Relaxed structures from a DFT study of a free-standing (001) film of 6 cation layers cut from polar orthorhombic (Pca21) Hf0.5Zr0.5O2; polar axis c, Hf and Zr in alternate planes, 1×2 cell, with 2 × (OH⁻ added on the positive face and H⁺ added on the negative face), doped with 2 La for Hf and 1 O vacancy per 53 Å² cell

They can include metastable forms, forms that only their symmetry keeps from distorting, and reference structures, such as a clean host or a free molecule. Many lattices were held, and may come from another functional. Learned potentials proposed many of the starting structures, and made any amorphous part.

A film (4 H, 10 Hf, 2 La, 49 O and 12 Zr atoms), relaxed in r2SCAN+rVV10:
77
Lattice="5.0381 0 0 -0.0032 10.4978 0 0 0 30.7" pbc="T T F"
H 1.309 1.95 6.981
O 1.934 1.313 7.358
O 2.497 4.245 7.416
H 3.265 4.855 7.371
O 4.498 6.054 8.042
O 0.436 8.667 8.132
O 0.103 3.27 8.273
O 4.202 0.642 8.62
Zr 3.357 2.499 8.65
Hf 1.001 4.973 8.73
Zr 3.877 7.774 8.84
Hf 0.99 10.494 8.759
O 2.176 6.55 9.707
O 2.582 9.247 9.732
O 1.996 1.36 9.971
O 2.497 3.926 9.96
O 0.199 4.698 10.647
O 4.5 7.266 10.654
O 0.254 9.876 10.683
O 4.326 2.141 10.767
Hf 3.52 0.289 11.093
Zr 1.311 8.119 11.114
Hf 3.429 5.425 11.184
Zr 1.115 2.836 11.256
O 2.633 9.291 12.344
O 2.148 6.662 12.365
O 2.131 1.38 12.454
O 2.54 4.061 12.464
O 4.502 0.684 13.054
O 0.237 3.337 13.145
O 4.447 5.933 13.09
O 0.313 8.533 13.072
Zr 3.532 2.445 13.687
Hf 1.146 5.123 13.713
Zr 3.584 7.772 13.676
Hf 1.211 10.347 13.675
O 2.144 6.529 14.917
O 2.602 9.163 14.92
O 2.171 1.254 14.982
O 2.545 3.906 14.958
O 0.218 9.83 15.485
O 4.528 2.014 15.567
O 0.221 4.648 15.594
O 4.489 7.204 15.67
Hf 3.456 5.403 16.103
Hf 3.586 0.236 16.217
Zr 1.208 8.11 16.205
Zr 1.216 2.838 16.294
O 2.597 9.34 17.445
O 2.268 1.446 17.535
O 2.721 4.088 17.493
O 2.294 6.624 17.502
O 4.696 0.717 17.966
O 0.296 8.6 18.031
O 0.337 3.493 18.108
Zr 3.572 7.819 18.695
Zr 3.698 2.473 18.772
Hf 1.317 10.363 18.822
Hf 1.455 5.079 18.956
O 4.713 6.119 19.009
O 2.861 3.911 20.038
O 2.845 9.172 19.984
O 2.385 1.198 20.089
O 2.386 6.586 20.125
O 4.798 1.906 20.406
O 0.383 9.659 20.543
O 0.626 4.604 20.885
Zr 3.933 5.516 21.089
Zr 3.84 0.187 21.214
La 1.441 2.656 21.741
La 1.611 8.148 21.831
O 4.382 7.166 22.041
O 2.626 10.004 22.61
O 3.06 4.458 22.73
O 4.731 1.307 22.882
H 3.286 4.725 23.624
H 4.532 0.881 23.719

A film (4 H, 10 Hf, 2 La, 49 O and 12 Zr atoms), relaxed in r2SCAN+rVV10:
77
Lattice="5.0381 0 0 -0.0032 10.4978 0 0 0 30.6" pbc="T T F"
H 1.284 1.955 7.003
O 1.91 1.316 7.376
O 2.476 4.246 7.436
H 3.243 4.857 7.39
O 4.476 6.056 8.058
O 0.42 8.663 8.157
O 0.083 3.271 8.295
O 4.18 0.641 8.622
Zr 3.337 2.498 8.668
Hf 0.979 4.975 8.749
Hf 0.968 10.496 8.776
Zr 3.854 7.774 8.858
O 2.154 6.55 9.729
O 2.562 9.248 9.757
O 1.975 1.359 9.988
O 2.474 3.928 9.979
O 0.174 4.701 10.667
O 4.477 7.263 10.671
O 0.229 9.879 10.7
O 4.303 2.136 10.779
Hf 3.491 0.288 11.115
Zr 1.281 8.119 11.132
Hf 3.404 5.428 11.206
Zr 1.091 2.837 11.271
O 2.124 6.667 12.389
O 2.602 9.29 12.373
O 2.099 1.38 12.474
O 2.512 4.065 12.483
O 4.469 0.682 13.066
O 4.417 5.939 13.128
O 0.274 8.53 13.077
O 0.205 3.344 13.151
Zr 3.507 2.449 13.701
Hf 1.122 5.125 13.736
Zr 3.549 7.777 13.705
Hf 1.17 10.339 13.69
O 2.114 6.533 14.946
O 2.125 1.248 15.006
O 2.513 3.9 14.974
O 2.557 9.156 14.953
O 0.164 9.803 15.476
O 4.494 2.014 15.555
O 0.194 4.638 15.605
O 4.46 7.207 15.747
Hf 3.433 5.399 16.119
Hf 3.541 0.222 16.219
Zr 1.19 2.818 16.299
Zr 1.178 8.13 16.266
O 2.73 4.082 17.513
O 2.266 6.617 17.536
O 2.56 9.371 17.501
O 2.276 1.47 17.585
O 4.729 0.72 17.853
O 0.333 3.505 18.099
O 0.272 8.647 18.104
Zr 3.558 7.821 18.704
Zr 3.755 2.422 18.769
Hf 1.245 10.452 18.936
Hf 1.469 5.046 18.96
O 4.735 6.125 19.041
O 2.892 9.134 20.049
O 2.56 1.171 20.139
O 2.907 3.847 20.058
O 0.055 1.611 20.179
O 2.396 6.538 20.161
O 0.463 9.579 20.672
O 0.597 4.467 20.832
Zr 3.968 5.499 21.077
Zr 3.891 0.097 21.26
La 1.527 2.631 21.717
La 1.688 8.057 21.908
O 4.477 7.09 22.089
O 4.419 1.667 22.721
O 2.899 4.603 22.714
O 2.741 9.919 22.709
H 4.157 1.349 23.591
H 3.191 4.838 23.597

A film (4 H, 10 Hf, 2 La, 49 O and 12 Zr atoms), relaxed in r2SCAN+rVV10:
77
Lattice="5.0381 0 0 -0.0032 10.4978 0 0 0 30.7" pbc="T T F"
H 1.555 1.853 7.013
O 2.18 1.213 7.386
O 2.748 4.141 7.434
H 3.515 4.751 7.387
O 4.748 5.957 8.066
O 0.68 8.576 8.143
O 0.349 3.168 8.283
O 4.447 0.541 8.654
Zr 3.607 2.399 8.674
Hf 1.251 4.871 8.746
Hf 1.237 10.395 8.786
Zr 4.125 7.678 8.857
O 2.424 6.455 9.721
O 2.826 9.146 9.755
O 2.241 1.26 10.001
O 2.744 3.824 9.979
O 0.447 4.59 10.654
O 4.75 7.179 10.673
O 0.499 9.771 10.711
O 4.573 2.044 10.797
Hf 3.767 0.19 11.12
Zr 1.565 8.024 11.137
Hf 3.683 5.327 11.195
Zr 1.362 2.736 11.281
O 2.399 6.562 12.376
O 2.871 9.203 12.369
O 2.373 1.278 12.486
O 2.791 3.965 12.488
O 4.731 5.843 13.04
O 4.744 0.573 13.074
O 0.496 3.225 13.182
O 0.585 8.448 13.154
Zr 3.769 2.357 13.723
Hf 1.407 5.023 13.737
Zr 3.846 7.649 13.666
Hf 1.446 10.274 13.712
O 2.434 6.429 14.924
O 2.846 9.074 14.943
O 2.382 1.15 15.005
O 2.813 3.817 15.018
O 4.739 1.834 15.534
O 0.434 4.571 15.557
O 4.744 7.145 15.563
O 0.457 9.743 15.71
Zr 1.492 7.948 16.1
Zr 1.4 2.746 16.218
Hf 3.764 0.152 16.303
Hf 3.74 5.371 16.277
O 2.392 1.389 17.541
O 2.261 6.597 17.467
O 2.679 9.187 17.534
O 2.71 4.03 17.589
O 0.268 3.256 17.867
O 4.674 6.048 18.043
O 4.701 0.67 18.124
Hf 1.231 4.969 18.748
Hf 1.419 10.391 18.741
Zr 3.709 2.525 18.942
Zr 3.52 7.571 18.933
O 0.251 8.679 19.045
O 2.042 6.401 20.015
O 2.001 1.168 20.147
O 4.861 4.17 20.084
O 2.357 3.747 20.165
O 2.578 9.089 20.152
O 4.439 1.685 20.731
O 4.371 7.002 20.83
Zr 1.007 8.009 21.054
Zr 0.941 2.812 21.302
La 3.322 0.039 21.833
La 3.505 5.145 21.798
O 0.457 9.622 22.062
O 0.333 4.074 22.69
O 2.094 7.172 22.704
O 2.288 2.04 22.839
H 1.754 7.344 23.585
H 2.018 2.402 23.687

A film (4 H, 10 Hf, 2 La, 49 O and 12 Zr atoms), relaxed in r2SCAN+rVV10:
77
Lattice="5.0381 0 0 -0.0032 10.4978 0 0 0 30.8" pbc="T T F"
H 1.557 1.944 6.976
O 2.2 1.303 7.317
O 2.8 4.217 7.387
H 3.571 4.825 7.355
O 4.794 6.02 8.032
O 0.763 8.608 8.144
O 0.395 3.25 8.252
O 4.501 0.604 8.44
Zr 3.652 2.443 8.599
Hf 1.311 4.94 8.699
Hf 1.272 10.471 8.71
Zr 4.169 7.744 8.819
O 2.479 6.514 9.666
O 2.883 9.223 9.727
O 2.3 1.308 9.937
O 2.793 3.878 9.932
O 0.522 4.671 10.645
O 4.791 7.211 10.629
O 0.512 9.861 10.627
O 4.631 2.062 10.673
Hf 3.778 0.249 11.113
Hf 3.738 5.374 11.121
Zr 1.578 8.118 11.073
Zr 1.376 2.775 11.232
O 2.436 6.605 12.294
O 2.88 9.255 12.334
O 2.393 1.352 12.43
O 2.854 4 12.42
O 0.525 8.512 12.988
O 4.754 0.693 13.074
O 0.453 3.348 13.106
O 4.703 5.849 13.136
Hf 1.512 5.139 13.537
Zr 3.746 2.432 13.708
Zr 3.837 7.708 13.68
Hf 1.47 10.289 13.677
O 2.181 6.492 14.892
O 2.794 9.007 14.894
O 2.345 1.259 14.952
O 2.45 3.839 14.96
O 0.591 9.812 15.465
O 4.683 2.324 15.633
O 4.682 7.244 15.582
Zr 1.383 8.031 16.174
Zr 1.457 2.629 16.352
La 3.764 5.251 16.411
La 3.793 0.092 16.478
O 0.685 4.325 17.151
O 2.24 6.638 17.658
O 2.401 9.18 17.721
O 2.082 1.351 17.84
O 5.012 8.878 18.036
O 2.85 3.841 18.143
O 4.665 1.071 18.624
O 4.732 6.21 18.663
Zr 3.513 7.766 18.864
Hf 1.309 5.076 18.964
Hf 1.134 10.268 19.038
Zr 3.44 2.404 19.423
O 4.944 3.922 20.099
O 2.527 9.072 20.224
O 2.354 6.453 20.251
O 2.078 1.121 20.412
O 2.363 3.841 20.774
O 0.074 9.523 20.873
O 4.407 1.653 21.341
Hf 3.793 5.197 21.521
O 4.804 6.867 21.479
Zr 1.475 7.851 21.599
Hf 3.341 10.413 21.588
Zr 0.913 2.764 21.803
O 4.878 4.102 22.771
O 2.378 6.15 22.8
O 2.473 9.109 22.817
O 2.119 1.433 22.962
H 2.62 6.349 23.708
H 1.913 1.061 23.824

A film (4 H, 10 Hf, 2 La, 49 O and 12 Zr atoms), relaxed in r2SCAN+rVV10:
77
Lattice="5.0381 0 0 -0.0032 10.4978 0 0 0 31.3" pbc="T T F"
H 1.945 1.36 7.009
H 3.393 5.001 7.812
O 2.235 1.183 7.908
O 2.634 4.391 7.884
O 0.105 9.078 8.374
O 0.167 3.424 8.608
O 4.758 6.301 8.686
Zr 3.469 2.641 9.031
Hf 1.143 5.082 9.255
Hf 1.123 10.453 9.312
O 4.569 1.079 9.734
Zr 4.109 7.937 9.654
O 2.59 9.249 10.132
O 2.358 6.599 10.284
O 2.213 1.408 10.51
O 2.729 3.93 10.458
O 0.34 4.596 11.038
O 0.174 9.533 11.036
O 4.644 7.143 11.51
Hf 3.734 0.417 11.699
Zr 1.358 2.83 11.744
Hf 3.61 5.296 11.843
Zr 1.524 8.009 11.791
O 4.499 2.312 12.087
O 2.701 9.452 12.697
O 2.352 6.51 12.958
O 2.107 1.389 13.075
O 2.236 4.033 13.135
O 4.655 5.208 13.606
O 4.632 0.276 13.695
O 0.96 8.334 13.812
La 3.879 7.909 14.273
Zr 1.421 10.333 14.332
La 3.882 2.6 14.416
Zr 1.353 5.318 14.649
O 2.375 1.21 15.725
O 2.59 4.005 15.847
O 2.598 6.539 15.765
O 2.667 9.22 15.76
O 0.177 4.131 16.013
O 0.095 6.674 16.084
O 0.214 9.485 16.267
O 4.864 1.618 16.386
Hf 3.692 0.097 17
Zr 1.423 2.65 17.009
Hf 3.806 5.319 16.973
Zr 1.441 7.99 16.951
O 2.371 1.25 18.315
O 2.441 6.497 18.257
O 2.805 9.128 18.289
O 2.855 3.904 18.438
O 0.411 3.201 18.695
O 4.853 5.891 18.724
O 0.431 8.459 18.871
O 4.705 0.623 18.993
Hf 1.42 4.941 19.52
Zr 3.774 7.556 19.508
Hf 1.38 10.236 19.528
Zr 3.808 2.394 19.693
O 2.31 1.05 20.822
O 5.032 4.166 20.841
O 2.39 6.354 20.8
O 2.731 8.972 20.757
O 2.519 3.776 21.18
O 4.805 6.88 21.536
O 0.269 9.557 21.511
O 4.645 1.691 21.597
Hf 3.495 10.447 22.048
Hf 3.821 5.218 22.087
Zr 1.533 7.937 22.063
Zr 1.005 2.872 22.29
O 2.377 6.241 23.338
O 2.575 9.165 23.283
O 2.336 1.534 23.369
O 4.931 4.108 23.376
H 2.206 1.233 24.273
H 2.443 6.341 24.291

A film (4 H, 10 Hf, 2 La, 49 O and 12 Zr atoms), relaxed in r2SCAN+rVV10:
77
Lattice="5.0381 0 0 -0.0032 10.4978 0 0 0 31.3" pbc="T T F"
H 1.919 1.411 7.014
H 3.383 5.034 7.813
O 2.221 1.221 7.906
O 2.625 4.423 7.883
O 0.104 9.103 8.376
O 0.161 3.453 8.614
O 4.743 6.328 8.687
Zr 3.459 2.674 9.031
Hf 1.134 5.114 9.255
Hf 1.115 10.485 9.311
O 4.553 1.104 9.725
Zr 4.101 7.966 9.654
O 2.585 9.283 10.132
O 2.347 6.634 10.282
O 2.201 1.442 10.509
O 2.721 3.965 10.458
O 0.333 4.633 11.041
O 0.168 9.569 11.037
O 4.634 7.178 11.51
Hf 3.726 0.449 11.694
Zr 1.35 2.865 11.742
Hf 3.602 5.33 11.843
Zr 1.517 8.043 11.789
O 4.49 2.346 12.078
O 2.691 9.488 12.695
O 2.345 6.546 12.957
O 2.098 1.425 13.074
O 2.23 4.069 13.133
O 4.647 5.242 13.605
O 4.624 0.311 13.69
O 0.954 8.368 13.811
La 3.872 7.945 14.271
Zr 1.413 10.368 14.329
La 3.876 2.634 14.411
Zr 1.347 5.353 14.645
O 2.369 1.246 15.721
O 2.585 4.04 15.841
O 2.59 6.575 15.761
O 2.661 9.257 15.757
O 0.17 4.168 16.009
O 0.087 6.711 16.081
O 0.207 9.521 16.261
O 4.859 1.653 16.379
Zr 1.434 8.027 16.946
Hf 3.685 0.135 16.996
Zr 1.417 2.688 17.003
Hf 3.799 5.356 16.968
O 2.364 1.288 18.31
O 2.434 6.536 18.252
O 2.797 9.167 18.284
O 2.847 3.942 18.433
O 0.402 3.239 18.686
O 4.846 5.928 18.72
O 0.422 8.496 18.862
O 4.698 0.66 18.986
Hf 1.411 4.978 19.514
Zr 3.768 7.594 19.502
Hf 1.372 10.273 19.523
Zr 3.802 2.433 19.688
O 2.722 9.006 20.75
O 2.302 1.085 20.817
O 5.024 4.197 20.834
O 2.384 6.388 20.795
O 2.512 3.81 21.173
O 4.8 6.911 21.53
O 0.261 9.588 21.503
O 4.638 1.723 21.59
Hf 3.488 10.479 22.041
Hf 3.814 5.251 22.08
Zr 1.527 7.967 22.056
Zr 0.999 2.902 22.283
O 2.372 6.272 23.333
O 2.569 9.196 23.276
O 2.33 1.564 23.362
O 4.926 4.14 23.368
H 2.2 1.262 24.266
H 2.438 6.374 24.286

A film (4 H, 10 Hf, 2 La, 49 O and 12 Zr atoms), relaxed in r2SCAN+rVV10:
77
Lattice="5.0381 0 0 -0.0032 10.4978 0 0 0 30.7" pbc="T T F"
H 1.424 2.113 7.024
H 3.374 5.076 7.217
O 2.619 4.468 7.322
O 2.075 1.485 7.389
O 0.182 9.091 7.785
O 0.167 3.489 7.98
O 4.71 6.352 8.118
Zr 3.479 2.753 8.516
Hf 1.129 0.048 8.687
Hf 1.128 5.161 8.673
O 4.454 1.052 8.983
Zr 4.111 8.014 9.055
O 2.609 9.356 9.553
O 2.317 6.687 9.729
O 2.64 4.015 9.884
O 2.08 1.43 10.096
O 0.249 4.644 10.416
O 0.148 9.588 10.372
O 4.623 7.262 10.945
Hf 3.733 0.391 11.008
Zr 1.266 2.937 11.218
Hf 3.553 5.406 11.232
O 4.34 2.324 11.348
Zr 1.474 8.144 11.261
O 2.419 9.792 12.099
O 2.373 6.66 12.406
O 2.303 4.213 12.465
O 1.581 1.834 12.903
O 4.48 0.23 13.014
O 4.702 5.204 12.959
O 0.928 8.428 13.266
La 3.912 2.676 13.737
La 3.822 8.129 13.699
Zr 1.24 0.046 13.914
Zr 1.359 5.424 14.004
O 2.627 1.349 15.194
O 2.567 4.104 15.184
O 2.634 6.654 15.158
O 2.531 9.374 15.214
O 0.135 4.088 15.404
O 0.129 6.651 15.428
O 0.123 1.391 15.508
O 0.059 9.355 15.649
Zr 1.454 2.697 16.329
Hf 3.811 5.361 16.32
Zr 1.426 8.001 16.348
Hf 3.731 0.148 16.424
O 2.434 6.507 17.637
O 2.373 1.278 17.719
O 2.815 9.144 17.686
O 2.855 3.921 17.785
O 0.398 3.208 18.018
O 4.857 5.924 18.082
O 4.734 0.665 18.328
O 0.437 8.49 18.277
Hf 1.421 4.957 18.866
Zr 3.772 7.575 18.886
Hf 1.402 10.266 18.914
Zr 3.817 2.436 19.068
O 2.738 8.993 20.147
O 2.316 1.069 20.223
O 5.03 4.169 20.184
O 2.389 6.365 20.169
O 2.523 3.788 20.525
O 4.809 6.889 20.907
O 0.271 9.575 20.913
O 4.655 1.7 20.957
Hf 3.826 5.229 21.444
Zr 1.536 7.95 21.442
Hf 3.5 10.458 21.446
Zr 1.019 2.874 21.643
O 4.944 4.116 22.723
O 2.388 6.243 22.705
O 2.577 9.169 22.672
O 2.349 1.561 22.753
H 2.244 1.312 23.676
H 2.462 6.343 23.658

A film (4 H, 10 Hf, 2 La, 49 O and 12 Zr atoms), relaxed in r2SCAN+rVV10:
77
Lattice="5.0381 0 0 -0.0032 10.4978 0 0 0 31.4" pbc="T T F"
H 2.013 1.502 7.009
O 2.277 1.307 7.913
H 3.352 5.12 7.995
O 2.598 4.516 8.144
O 0.203 9.156 8.184
O 4.972 6.311 8.473
O 0.151 3.563 8.777
Zr 3.477 2.734 9.121
Hf 1.201 10.47 9.211
Zr 4.269 7.893 9.447
Hf 1.116 5.148 9.559
O 4.669 1.118 9.679
O 2.698 9.27 10.033
O 2.652 6.583 10.344
O 2.338 1.412 10.548
O 2.789 3.92 10.673
O 0.208 9.312 10.766
O 0.104 6.753 11.011
O 0.34 4.207 11.356
Hf 3.827 0.271 11.477
Zr 1.633 8.093 11.753
Hf 3.74 5.409 11.862
Zr 1.579 2.715 12.066
O 0.427 1.025 12.324
O 3.018 9.355 12.679
O 2.358 6.537 12.974
O 3.057 1.515 13.181
O 2.831 4.06 13.259
O 0.68 8.587 13.456
O 4.771 5.772 13.667
O 0.651 3.065 13.961
La 1.272 0.142 14.379
Zr 1.392 5.113 14.454
La 3.817 7.852 14.478
Zr 3.822 2.759 14.706
O 2.242 6.459 15.817
O 2.568 1.443 15.86
O 2.64 3.961 15.906
O 2.584 9.273 15.891
O 4.948 1.607 16.152
O 0.12 4.335 16.172
O 0.107 9.556 16.378
O 4.722 6.983 16.549
Hf 3.628 0.147 17.112
Zr 1.326 2.757 17.051
Hf 3.643 5.408 17.121
Zr 1.33 8.045 17.08
O 2.236 1.327 18.388
O 2.275 6.577 18.378
O 2.684 9.223 18.403
O 2.677 3.973 18.527
O 0.231 3.254 18.715
O 4.658 5.91 18.946
O 4.605 0.708 19.004
O 0.318 8.53 19.023
Hf 1.266 4.998 19.636
Zr 3.655 7.62 19.612
Hf 1.271 10.309 19.614
Zr 3.682 2.464 19.784
O 2.196 1.103 20.914
O 4.889 4.16 20.929
O 2.257 6.402 20.907
O 2.598 9.026 20.864
O 2.376 3.82 21.268
O 0.133 9.603 21.641
O 4.526 1.714 21.662
O 4.679 6.913 21.662
Hf 3.686 5.256 22.179
Zr 1.401 7.978 22.166
Hf 3.364 10.481 22.159
Zr 0.873 2.895 22.381
O 2.25 6.263 23.437
O 2.446 9.196 23.394
O 2.217 1.567 23.465
O 4.797 4.132 23.46
H 2.086 1.27 24.37
H 2.319 6.359 24.391

A film (4 H, 10 Hf, 2 La, 49 O and 12 Zr atoms), relaxed in r2SCAN+rVV10:
77
Lattice="5.0381 0 0 -0.0032 10.4978 0 0 0 30.8" pbc="T T F"
H 3.802 5.324 7.019
H 1.269 2.278 7.634
O 3.661 5.969 7.721
O 2.004 1.621 7.759
O 0.022 3.37 8.024
O 1.251 8.69 8.133
O 4.318 0.317 8.467
La 3.801 8.184 8.658
La 1.096 5.328 8.813
Zr 3.708 2.283 8.92
Zr 1.191 10.465 9.012
O 2.717 3.867 9.999
O 2.45 6.631 10.176
O 2.301 1.261 10.304
O 2.632 9.286 10.278
O 4.912 6.96 10.44
O 4.751 1.827 10.712
O 0.202 9.641 10.737
O 0.297 4.446 10.839
Zr 1.392 2.819 11.424
Hf 3.67 5.457 11.368
Zr 1.376 8.011 11.388
Hf 3.655 0.177 11.492
O 2.757 4.024 12.66
O 2.348 6.615 12.7
O 2.331 1.377 12.773
O 2.737 9.255 12.762
O 4.727 5.971 13.192
O 4.712 0.679 13.299
O 0.419 3.295 13.348
O 0.386 8.552 13.318
Hf 1.358 5.079 13.934
Zr 3.726 2.448 13.979
Zr 3.702 7.704 13.969
Hf 1.36 10.309 14
O 2.321 6.453 15.235
O 2.335 1.199 15.271
O 2.751 3.867 15.262
O 2.721 9.102 15.281
O 4.684 1.898 15.821
O 0.368 4.573 15.778
O 4.664 7.164 15.818
O 0.355 9.809 15.873
Hf 3.673 0.179 16.539
Zr 1.347 2.772 16.468
Hf 3.699 5.404 16.489
Zr 1.342 8.023 16.496
O 2.319 1.4 17.803
O 2.345 6.63 17.765
O 2.716 9.27 17.793
O 2.761 4.039 17.9
O 0.349 3.273 18.206
O 4.739 5.992 18.265
O 4.639 0.732 18.427
O 0.358 8.567 18.397
Hf 1.313 5.041 19.002
Zr 3.696 7.667 19.012
Hf 1.313 10.356 19.004
Zr 3.721 2.511 19.17
O 2.237 1.149 20.305
O 4.94 4.273 20.333
O 2.291 6.455 20.291
O 2.64 9.078 20.251
O 2.429 3.872 20.649
O 4.702 6.988 21.041
O 0.176 9.664 21.008
O 4.567 1.787 21.054
Hf 3.41 0.047 21.544
Hf 3.72 5.32 21.573
Zr 1.438 8.039 21.551
Zr 0.91 2.974 21.766
O 2.254 1.641 22.846
O 2.27 6.331 22.827
O 2.482 9.262 22.775
O 4.826 4.195 22.859
H 2.137 1.364 23.76
H 2.332 6.425 23.781

A film (4 H, 10 Hf, 2 La, 49 O and 12 Zr atoms), relaxed in r2SCAN+rVV10:
77
Lattice="5.0381 0 0 -0.0032 10.4978 0 0 0 30.9" pbc="T T F"
H 1.287 1.655 7.016
H 3.439 5.411 7.709
O 2.623 5.957 7.813
O 1.473 1.74 7.958
O 4.927 4.533 8.068
O 1.329 8.787 8.19
O 4.213 0.073 8.496
La 3.901 2.498 8.748
La 3.647 8.169 8.675
Zr 1.201 5.351 9.244
Zr 1.088 10.448 9.206
O 2.582 4.043 10.145
O 2.456 1.347 10.318
O 0.021 6.706 10.362
O 2.544 6.701 10.37
O 2.507 9.309 10.422
O 4.998 1.529 10.723
O 0.162 4.181 10.807
O 0.044 9.359 10.818
Hf 3.664 0.144 11.525
Zr 1.444 2.733 11.499
Hf 3.718 5.408 11.461
Zr 1.381 7.97 11.535
O 2.357 1.286 12.845
O 2.811 3.939 12.761
O 2.39 6.52 12.834
O 2.77 9.17 12.862
O 4.817 5.933 13.207
O 4.744 0.612 13.378
O 0.448 3.238 13.424
O 0.427 8.487 13.465
Hf 1.413 5.001 14.035
Zr 3.768 2.37 14.066
Zr 3.726 7.638 14.074
Hf 1.394 10.248 14.097
O 2.366 6.383 15.348
O 2.377 1.137 15.361
O 2.791 3.799 15.362
O 2.763 9.039 15.384
O 4.729 1.834 15.91
O 0.401 4.508 15.864
O 4.707 7.093 15.912
O 0.401 9.752 15.988
Hf 3.714 0.118 16.637
Zr 1.387 2.708 16.565
Hf 3.741 5.337 16.597
Zr 1.378 7.96 16.595
O 2.36 1.34 17.897
O 2.384 6.571 17.87
O 2.759 9.21 17.894
O 2.798 3.978 18.005
O 0.385 3.217 18.299
O 4.778 5.934 18.367
O 4.68 0.676 18.527
O 0.398 8.506 18.498
Hf 1.352 4.983 19.106
Zr 3.734 7.611 19.113
Hf 1.354 10.296 19.099
Zr 3.764 2.452 19.271
O 2.277 1.09 20.399
O 4.971 4.213 20.431
O 2.327 6.398 20.394
O 2.678 9.02 20.351
O 2.461 3.818 20.753
O 4.739 6.931 21.141
O 0.213 9.606 21.108
O 4.604 1.73 21.157
Hf 3.444 10.487 21.643
Hf 3.753 5.267 21.673
Zr 1.475 7.982 21.652
Zr 0.942 2.922 21.871
O 2.285 1.584 22.944
O 2.308 6.277 22.93
O 2.52 9.206 22.876
O 4.861 4.146 22.96
H 2.158 1.293 23.852
H 2.37 6.373 23.884

A film (4 H, 10 Hf, 2 La, 49 O and 12 Zr atoms), relaxed in r2SCAN+rVV10:
77
Lattice="5.0381 0 0 -0.0032 10.4978 0 0 0 30.6" pbc="T T F"
H 1.286 2.929 6.98
H 3.882 5.859 7.456
O 1.427 2.183 7.576
O 3.154 6.507 7.645
O 0.139 4.762 7.766
O 3.84 9.93 8.009
O 0.82 7.869 8.251
La 1.297 10.456 8.493
La 4.027 2.853 8.636
Zr 1.397 5.891 8.733
Zr 3.949 8.159 8.899
O 2.408 4.311 9.852
O 2.695 1.537 10.026
O 2.435 9.365 10.149
O 2.79 6.891 10.186
O 0.168 1.258 10.255
O 0.232 6.453 10.395
O 4.899 3.831 10.589
O 4.92 9.104 10.56
Hf 3.708 0.154 11.211
Zr 1.43 2.707 11.179
Hf 3.715 5.347 11.253
Zr 1.415 7.987 11.339
O 2.351 1.227 12.526
O 2.769 3.867 12.49
O 2.339 6.452 12.583
O 2.787 9.139 12.6
O 4.765 0.595 13.029
O 4.74 5.841 13.082
O 0.445 3.185 13.176
O 0.434 8.45 13.238
Zr 3.748 2.335 13.778
Hf 1.395 4.949 13.797
Zr 3.711 7.589 13.829
Hf 1.399 10.226 13.824
O 2.379 1.107 15.072
O 2.788 3.763 15.095
O 2.344 6.357 15.096
O 2.756 9.015 15.119
O 4.724 1.789 15.621
O 0.403 4.474 15.643
O 4.679 7.074 15.682
O 0.396 9.731 15.721
Zr 1.371 2.668 16.298
Hf 3.725 5.304 16.339
Zr 1.365 7.933 16.333
Hf 3.704 0.082 16.371
O 2.346 1.298 17.62
O 2.362 6.531 17.611
O 2.744 9.171 17.628
O 2.787 3.937 17.74
O 0.376 3.168 18.04
O 4.755 5.89 18.115
O 0.382 8.468 18.236
O 4.664 0.637 18.258
Hf 1.337 4.941 18.84
Zr 3.716 7.568 18.85
Hf 1.339 10.257 18.831
Zr 3.75 2.414 19.007
O 2.264 1.053 20.127
O 2.308 6.358 20.132
O 2.659 8.981 20.086
O 4.955 4.173 20.167
O 2.445 3.778 20.488
O 0.196 9.57 20.845
O 4.589 1.691 20.892
O 4.721 6.894 20.879
Hf 3.736 5.228 21.409
Zr 1.455 7.947 21.388
Hf 3.427 10.449 21.376
Zr 0.926 2.883 21.605
O 2.501 9.17 22.611
O 2.269 1.543 22.677
O 4.844 4.105 22.695
O 2.291 6.238 22.666
H 2.138 1.245 23.582
H 2.352 6.331 23.62
